Monoclinic Sc2BiS4 from first principles

Sc2BiS4 was built from Sc3S4 (C2/m; itself a constructed crystal) by replacing 33.3% of the Sc by Lu in an ordered pattern, then replacing Lu by Bi.

Our DFT code relaxed the cell in r2SCAN, with our DFT code's soft PAW datasets, plane waves to 500 eV, Gaussian smearing of 0.1 eV. A copy was also relaxed with the hybrid HSE06 (our DFT code), PBEsol (our DFT code) and the machine-learned potential PET-OMat-S.

Computing times, on virtual CPUs of a shared Intel Xeon server
Method | k-points | One run
r2SCAN (our DFT code) | 10×10×6 | 4.1 min on 1 CPU
PBEsol (our DFT code) | 10×10×6 | 2.7 min on 1 CPU
r2SCAN+SOC (our DFT code) | 10×10×6 | 2.6 min on 4 CPUs
HSE06 (our DFT code) | 8×8×5 | 1.9 min on 6 CPUs
PET-OMat-S | n/a | under 1 s on 1 CPU
One run is the wall time to compute the 7-atom cell from scratch, at fixed geometry with those k-points, plus any analysis of its bands, orbitals and charges, which differs between methods.

The cell's proportions changed by 23% as it relaxed. A machine-learned potential finds that this structure, once disturbed, distorts and gains at least 68 meV per atom. The formation energy's elemental references include the S8 molecule. HSE06 tends to make a metal's bands too wide and its moments too large, so a GGA is often nearer to measurement. The density of states is a broadened average over interpolated bands, and can be 20% or more from the value at the Fermi level itself.

Property | r2SCAN | HSE06 | PBEsol | PET-OMat-S
Formation energy (eV/atom) | −1.574 | −1.508 | −1.404 | −1.349
Volume per atom (Å³) | 24.32 | 24.18 | 23.42 | 24.49
Density of states at E_F (states/eV per atom) | 0.14 | 0.08 | 0.27 | n/a
Highest phonon at Γ (cm⁻¹) | 327 | n/a | 324 | 310

It has no band gap in r2SCAN, and the states at the Fermi level are mainly Bi p and Sc d. It has none in HSE06 either. VdW-DF2 in the program VASP disagrees on the volume per atom, giving 26.25 Å³.

At 0 K, r2SCAN finds it unstable, with imaginary vibration at the zone centre (down to 58i cm⁻¹).

data_Sc2BiS4
_symmetry_space_group_name_H-M 'C2/m'
_symmetry_Int_Tables_number 12
_cell_length_a 14.853
_cell_length_b 3.62
_cell_length_c 6.589
_cell_angle_alpha 90
_cell_angle_beta 106.08
_cell_angle_gamma 90
loop_
_atom_site_label
_atom_site_fract_x
_atom_site_fract_y
_atom_site_fract_z
S1 0.1523 0 0.3555
S2 0.3534 0 0.1379
Bi1 0 0 0
Sc1 0.2471 0 0.7513